Relaxed structures: amorphous Ta45Zr36Ti19 oxide

A learned potential made each cell by melting and quenching, and DFT then relaxed it at 0 K.

A cell of the glass, with its volume free (O69Ta14Ti6Zr11), relaxed in r2SCAN+rVV10:
100
Lattice="10.7716 0 0 0 10.7716 0 0 0 10.7716" pbc="T T T"
Zr 5.965 7.473 0.229
O 0.799 0.152 0.29
O 8.156 4.785 0.274
Zr 7.255 0.652 0.447
O 10.486 3.272 0.362
O 4 7.266 0.686
O 1.912 8.484 0.666
Ta 6.628 3.759 0.917
Ta 3.873 2.16 1.029
O 8.933 10.276 0.981
O 8.264 7.516 1.079
O 5.754 1.851 1.224
O 1.949 2.607 1.213
O 6.035 5.665 1.175
O 3.582 0.39 1.74
O 8.083 2.156 1.757
O 1.479 5.523 1.765
Ta 0.624 3.89 1.989
Zr 1.824 10.192 2.036
Zr 2.637 7.122 2.306
O 6.602 10.466 2.283
O 6.185 7.927 2.366
O 9.662 4.415 2.643
Zr 8.023 9.096 2.564
O 4.036 3.029 2.805
O 6.637 4.129 2.869
O 3.319 8.972 2.865
O 10.502 2.094 3.072
Ta 6.275 6.029 3.104
O 0.825 8.408 3.055
O 4.315 6.311 3.228
Ti 8.742 1.688 3.332
O 8.134 6.37 3.639
Zr 4.988 9.858 3.584
O 1.531 3.666 3.725
O 8.859 10.708 3.742
O 1.479 0.428 3.763
O 4.539 0.819 4.374
Ta 9.21 4.958 4.382
O 10.75 6.012 4.435
O 6.876 9.181 4.421
Ta 4.148 2.708 4.625
Ta 0.844 1.918 4.718
O 8.417 3.001 4.696
O 2.266 6.71 4.695
Ti 0.473 7.877 4.743
O 6.006 5.995 5.045
O 3.586 4.59 5.088
O 4.521 8.445 5.119
O 9.468 8.373 5.095
Ta 4.229 6.641 5.35
O 5.857 2.827 5.436
O 2.509 2.233 5.549
O 10.741 3.746 5.531
Ta 1.562 4.939 5.537
Ti 8.044 9.294 5.724
O 1.246 9.078 5.843
O 8.157 5.137 6.101
O 0.024 0.976 6.219
Ta 7.336 3.448 6.414
O 8.109 0.135 6.57
O 0.649 6.211 6.791
O 3.292 10.693 6.877
O 6.999 8.453 7.109
O 2.384 4.553 7.206
O 4.568 6.285 7.186
Ta 1.507 10.286 7.259
Ti 9.42 0.844 7.626
O 8.452 2.56 7.652
O 6.262 4.29 7.706
O 4.23 2.779 7.773
Zr 6.749 6.32 7.843
Ti 3.754 1.179 8.226
O 10.433 10.157 8.167
O 1.722 1.228 8.253
O 5.464 0.298 8.377
O 0.038 3.55 8.568
Zr 0.974 5.311 8.573
Zr 4.111 4.604 8.73
O 8.567 5.592 8.696
O 2.026 9.154 8.7
Ta 6.489 9.59 8.727
O 2.692 6.404 9.181
O 4.77 8.503 9.23
O 8.059 10.584 9.228
O 7.374 7.685 9.386
O 9.896 1.396 9.504
O 5.602 5.953 9.465
Zr 9.042 3.564 9.621
O 2.339 3.949 9.644
Zr 1.184 2.25 9.947
Ta 3.013 8.062 9.893
O 9.977 8.438 9.965
O 3.364 1.405 10.078
O 7.338 2.532 10.18
Ti 10.061 10.285 10.198
O 10.66 5.867 10.257
Ta 9.059 6.826 10.263
O 6.295 9.633 10.708
O 4.818 3.718 10.764

A cell of the glass, with its volume free (O69Ta14Ti6Zr11), relaxed in r2SCAN+rVV10:
100
Lattice="10.9247 0 0 0 10.9247 0 0 0 10.9247" pbc="T T T"
Ti 7.657 4.165 0.148
O 10.696 6.465 0.073
O 0.19 9.053 0.204
O 6.203 9.432 0.237
O 5.854 4.296 0.272
O 3.07 8.917 0.393
Ta 1.096 5.171 0.621
O 9.75 1.346 0.831
O 2.996 5.367 0.87
Ti 4.239 3.946 1.035
Ta 6.671 7.725 1.115
O 8.516 8.077 1.185
O 4.655 7.267 1.324
O 0.442 3.598 1.404
O 4.568 0.008 1.667
O 8.501 3.724 1.748
O 1.683 10.816 1.698
Zr 10.367 7.697 1.84
O 7.051 6.096 2.287
O 0.851 6.182 2.297
Zr 3.965 8.99 2.29
Ta 10.089 2.351 2.385
O 4.34 3.071 2.592
O 6.01 8.548 2.848
O 0.019 9.219 3.05
Ti 8.287 4.986 3.269
O 9.552 6.364 3.327
Zr 4.397 1.262 3.352
O 0.524 1.377 3.421
O 2.681 7.986 3.481
O 8.872 1.388 3.553
O 10.032 3.904 3.636
Ta 1.212 10.543 3.613
O 3.151 10.518 3.705
Ti 0.382 5.278 4.022
O 6.184 0.867 4.059
Ti 6.214 7.089 4.134
O 2.126 4.944 4.193
O 4.608 6.296 4.209
O 7.433 3.451 4.356
O 7.514 5.886 4.798
Ta 2.844 6.669 4.859
Ta 7.659 1.541 4.978
O 0.775 6.897 5.026
O 3.72 1.742 5.236
O 6.125 8.122 5.536
O 1.225 10.128 5.492
O 10.662 4.743 5.881
O 5.339 4.401 5.989
O 8.195 0.047 6.063
Zr 7.347 4.392 6.226
O 3.43 7.923 6.219
O 8.994 8.529 6.151
O 8.734 2.768 6.392
Zr 10.196 6.935 6.437
O 4.75 10.259 6.454
O 0.207 1.273 6.585
O 6.245 1.844 6.653
O 2.951 5.549 6.738
Ta 4.366 1.134 6.842
Ta 10.648 3.031 6.885
Ta 4.999 8.478 7.129
O 8.504 5.835 7.196
O 0.446 8.458 7.271
Ta 0.976 10.436 7.322
Ta 8.455 9.745 7.484
O 1.586 3.447 7.583
Ti 4.877 4.781 7.639
O 5.689 6.522 7.639
O 2.554 0.691 7.656
O 6.856 8.852 8.012
O 0.223 6.111 8.11
O 4.254 2.702 8.191
O 6.564 4.137 8.254
Ta 1.94 5.286 8.316
O 10.16 10.504 8.293
O 5.295 0.365 8.723
O 10.199 2.909 8.667
Zr 7.522 6.741 8.749
O 7.972 0.525 8.752
Zr 6.537 2.038 8.833
O 9.128 8.059 8.785
O 4.289 8.483 8.9
O 1.616 9.515 9.009
O 3.761 5.301 9.16
Zr 2.422 2.251 9.302
Zr 0.217 7.938 9.331
Zr 9.625 1.308 9.726
O 1.939 6.792 9.753
O 0.834 0.994 9.94
O 1.443 4.117 9.892
O 8.106 2.742 10.028
O 8.298 5.561 10.204
O 3.249 0.426 10.255
O 6.141 6.972 10.327
Zr 3.947 7.115 10.35
Ta 5.116 10.903 10.634
O 6.049 1.52 10.842
Ta 1.688 10.317 10.843
O 3.42 2.813 10.918

A cell of the glass, with its volume free (O69Ta14Ti6Zr11), relaxed in r2SCAN+rVV10:
100
Lattice="10.9068 0 0 0 10.9068 0 0 0 10.9068" pbc="T T T"
O 5.979 8.931 0.071
Ta 10.346 7.33 0.401
Ta 6.886 7.284 0.501
O 0.411 3.777 0.679
O 4.234 0.349 0.82
O 2.816 4.733 0.803
Ta 8.588 1.47 0.89
O 9.312 5.551 0.994
O 2.707 8.709 1
Ta 2.403 10.577 1.095
O 0.953 6.468 1.293
O 6.513 1.371 1.447
Ti 6.091 3.323 1.355
Zr 3.115 6.793 1.448
O 1.689 1.37 1.615
O 5.175 6.739 1.552
O 9.39 0.077 1.778
Ti 1.15 4.591 2.064
O 10.018 8.275 2.116
O 8.718 2.935 2.159
O 4.651 2.753 2.278
O 7.592 6.928 2.274
O 6.602 4.59 2.544
O 1.079 10.021 2.7
Zr 8.691 4.929 2.806
O 5.756 10.076 2.803
Ta 4.937 0.976 2.932
O 3.309 10.672 2.997
O 2.544 5.512 3.094
Ta 9.958 9.784 3.232
O 1.272 3.197 3.4
O 10.612 4.95 3.54
Zr 5.943 6.532 3.481
Zr 1.436 1.16 3.574
O 3.84 7.673 3.559
O 8.172 9.934 3.945
O 10.447 0.68 4.134
O 1.296 7.795 4.226
O 3.5 1.678 4.298
Ta 2.681 9.236 4.29
O 6.128 1.12 4.391
O 8.016 5.769 4.631
Ta 6.407 9.817 4.597
O 4.908 5.384 4.792
O 6.369 7.98 4.788
Zr 2.936 6.282 4.926
Ti 0.754 4.06 5.028
O 10.272 9.161 5.085
O 4.357 9.782 5.215
O 1.729 10.593 5.203
O 7.896 3.359 5.626
O 1.135 2.125 5.73
O 2.631 4.1 5.658
O 1.072 5.879 5.799
Ta 3.168 2.224 6.018
Ta 0.411 7.825 6.068
O 2.556 8.205 6.1
Zr 10.727 0.311 6.225
O 4.96 2.928 6.242
O 10.295 4.123 6.295
Ta 8.478 4.991 6.318
Zr 7.103 1.653 6.41
O 6.36 10.526 6.481
O 8.914 0.864 6.556
Ti 5.009 4.773 6.58
O 9.813 6.664 6.685
O 3.747 6.125 6.883
O 6.68 5.273 7.127
O 3.351 0.815 7.211
O 0.179 9.43 7.297
Zr 4.49 9.984 7.353
O 1.178 7.269 7.936
Zr 0.251 5.365 7.973
O 4.785 8.13 8.011
O 0.531 0.75 8.249
O 6.803 2.379 8.179
O 8.742 4.608 8.416
Ta 3.148 7.217 8.392
O 4.695 4.385 8.458
O 2.2 5.134 8.662
O 2.699 9.216 8.655
O 0.184 3.461 8.893
Ti 1.006 9.743 8.963
Zr 6.691 4.13 9.108
O 5.239 10.88 9.073
Ti 0.794 1.899 9.643
O 2.555 2.612 9.738
O 10.518 5.997 9.784
Ta 3.354 4.27 9.953
O 3.545 6.636 10.147
O 6.746 5.939 10.196
O 0.258 8.662 10.243
O 1.516 0.076 10.357
Zr 9.677 4.127 10.404
O 7.687 0.345 10.458
O 10.006 1.893 10.594
O 5.178 3.744 10.728
Ta 5.897 10.765 10.75
O 7.736 3.296 10.765
O 8.565 7.926 10.824

A cell of the glass, with its volume free (O69Ta14Ti6Zr11), relaxed in r2SCAN+rVV10:
100
Lattice="10.8406 0 0 0 10.8406 0 0 0 10.8406" pbc="T T T"
O 0.237 5.741 0.226
O 5.321 1.196 0.314
Ti 5.96 2.958 0.294
Zr 4.042 6.066 0.251
Ti 6.911 0.075 0.56
Ti 1.276 3.846 0.62
O 7.692 3.862 0.635
Ta 2.455 8.861 0.722
O 2.515 2.459 0.858
O 0.643 9.412 0.899
O 6.079 6.695 0.952
O 8.428 9.574 1.309
O 4.098 8.214 1.432
O 2.853 10.742 1.351
O 1.872 7.117 1.604
O 9.303 5.31 1.849
O 9.935 7.693 1.838
O 5.964 3.507 2.194
Ta 0.333 6.268 2.223
O 6.843 0.741 2.311
O 0.898 4.374 2.43
O 4.163 5.655 2.384
Ta 7.724 4.423 2.542
Ti 8.349 8.296 2.621
O 0.59 1.707 2.664
Zr 2.554 1.221 2.933
Zr 5.124 7.39 3.028
O 6.481 9.005 3.047
O 8.915 3.117 3.181
O 7.388 6.486 3.227
O 3.553 2.816 3.325
O 4.347 0.258 3.636
Zr 4.712 4.267 3.728
Ta 6.211 10.72 3.816
Ta 10.67 2.861 3.921
O 0.627 7.178 3.94
O 9.233 8.861 4.048
O 3.772 8.422 4.181
O 6.801 4.301 4.335
O 1.953 10.798 4.526
O 7.658 0.452 4.848
O 5.125 6.213 4.826
O 10.616 4.527 4.929
O 1.528 2.506 5.076
Ti 3.53 9.892 5.129
O 9.963 1.582 5.161
Ta 10.483 8.051 5.293
O 3.288 4.673 5.381
Zr 7.213 6.023 5.424
O 7.015 8.1 5.528
O 9.165 6.686 5.586
O 5.339 10.321 5.715
Zr 0.733 0.645 6.15
O 10.7 9.657 6.206
Ti 8.332 1.152 6.406
O 4.206 2.065 6.35
Ta 2.619 3.155 6.671
O 8.433 4.653 6.679
Ta 10.317 5.268 6.67
Ta 4.163 5.843 6.703
O 7.078 2.394 6.786
O 0.405 6.949 6.769
O 2.691 9.676 6.791
O 4.845 7.789 6.945
O 6.016 5.266 7.031
Ta 6.429 9.024 7.034
O 1.088 4.381 7.3
O 7.347 10.757 7.404
O 1.718 1.696 7.474
O 9.839 1.17 7.599
Zr 5.374 1.193 7.725
O 2.733 6.751 7.665
O 3.707 4.343 7.796
Ta 7.232 4.009 8.156
O 5.072 9.991 8.247
O 7.312 7.978 8.288
Zr 3.502 8.621 8.337
O 10.109 5.499 8.658
O 3.799 1.516 8.979
O 6.1 2.74 9.039
O 8.771 3.298 9.009
Zr 1.177 6.226 9.074
O 7.305 5.435 9.408
O 4.959 6.995 9.462
O 0.173 7.942 9.467
Zr 9.817 1.475 9.606
O 9.593 10.28 9.797
O 1.013 1.069 9.94
O 2.93 9.898 9.916
O 2.624 7.516 10.092
Ta 6.735 7.46 10.129
O 2.353 4.89 10.326
Ta 2.78 0.985 10.418
Zr 9.181 4.973 10.48
O 7.966 1.24 10.608
O 8.641 7.216 10.592
O 6.452 9.265 10.576
O 10.57 3.227 10.76
O 4.832 4.253 10.793
Ta 9.948 8.778 10.777

A cell of the glass, with its volume free (O69Ta14Ti6Zr11), relaxed in r2SCAN+rVV10:
100
Lattice="10.817 0 0 0 10.817 0 0 0 10.817" pbc="T T T"
Ti 0.907 8.104 0.144
O 6.842 10.148 0.127
O 0.587 6.281 0.235
O 6.015 5.604 0.295
O 8.342 4.299 0.503
Ta 7.823 6.264 0.553
O 1.689 0.994 0.677
O 5.774 2.762 0.718
O 1.444 3.988 0.73
O 9.453 0.134 0.821
Ta 4.31 6.763 0.901
Zr 5.634 0.654 1.106
O 2.564 7.433 1.172
O 10.339 2.613 1.31
O 8.553 8.089 1.316
O 0.153 8.49 1.716
Ti 7.285 3.525 1.834
O 7.521 1.564 1.887
Ta 1.463 2.41 1.922
O 3.708 5.182 1.984
O 3.458 2.2 2.072
Zr 1.5 5.735 2.085
O 5.263 7.508 2.391
O 7.76 5.867 2.461
Ta 9.354 1.519 2.573
O 10.443 5.408 2.577
O 5.863 4.267 2.715
O 5.263 10.476 2.678
O 0.58 1.241 3.149
O 8.61 3.373 3.121
Ta 9.394 8.54 3.092
Ti 4.088 3.5 3.161
O 1.907 3.938 3.255
O 9.357 10.419 3.269
Zr 5.969 6.069 3.721
O 7.579 8.576 3.675
O 5.425 2.448 4.132
O 1.82 6.668 4.068
Zr 9.174 5.107 4.189
Zr 5.696 9.251 4.154
O 9.715 7.199 4.425
O 0.263 9.094 4.41
O 9.409 1.597 4.559
O 4.354 4.873 4.683
Ta 10.561 0.128 4.996
O 3.149 2.802 5.016
O 7.455 5.911 5.007
Zr 2.226 4.662 5.221
O 5.426 7.407 5.219
O 3.937 9.8 5.185
O 0.158 5.337 5.265
Ta 0.657 7.383 5.453
O 6.34 10.396 5.744
Ta 5.055 3.096 5.825
O 1.197 0.785 5.911
O 9.029 4.079 6.127
O 9.404 10.36 6.329
O 6.806 2.221 6.45
O 0.95 3.486 6.472
O 6.137 4.511 6.544
O 2.064 6.245 6.593
Ti 6.206 6.48 6.748
O 1.338 8.706 6.748
O 4.313 1.587 6.819
Ta 4.607 10.486 6.759
Zr 2.229 2.018 7.076
O 10.269 6.783 7.125
Zr 7.772 0.398 7.236
O 3.381 4.015 7.229
Ti 10.636 4.769 7.197
Ta 7.78 3.64 7.541
O 6.904 8.062 7.544
O 7.72 5.761 7.833
O 4.667 6.3 7.756
O 2.879 0.048 7.928
O 4.257 8.888 7.855
Ti 2.364 8.934 8.198
O 5.977 10.808 8.218
O 8.413 1.931 8.251
Ta 2.922 5.673 8.278
Zr 8.767 7.434 8.399
O 9.56 4.062 8.58
O 1.063 4.882 8.755
O 8.299 9.763 8.816
O 1.426 1.885 8.902
O 6.297 3.671 8.939
O 2.218 7.327 9.054
Zr 5.961 9.037 9.247
O 3.792 2.431 9.71
Ta 2.579 0.701 9.899
O 10.172 8.489 9.886
O 1.771 9.678 9.884
O 9.204 6.122 10.032
O 3.699 5.295 10.087
O 7.386 7.732 10.074
Ta 4.964 3.77 10.153
Zr 10.539 4.493 10.401
O 4.713 8.016 10.41
O 4.296 0.054 10.544
Ta 8.722 9.567 10.731
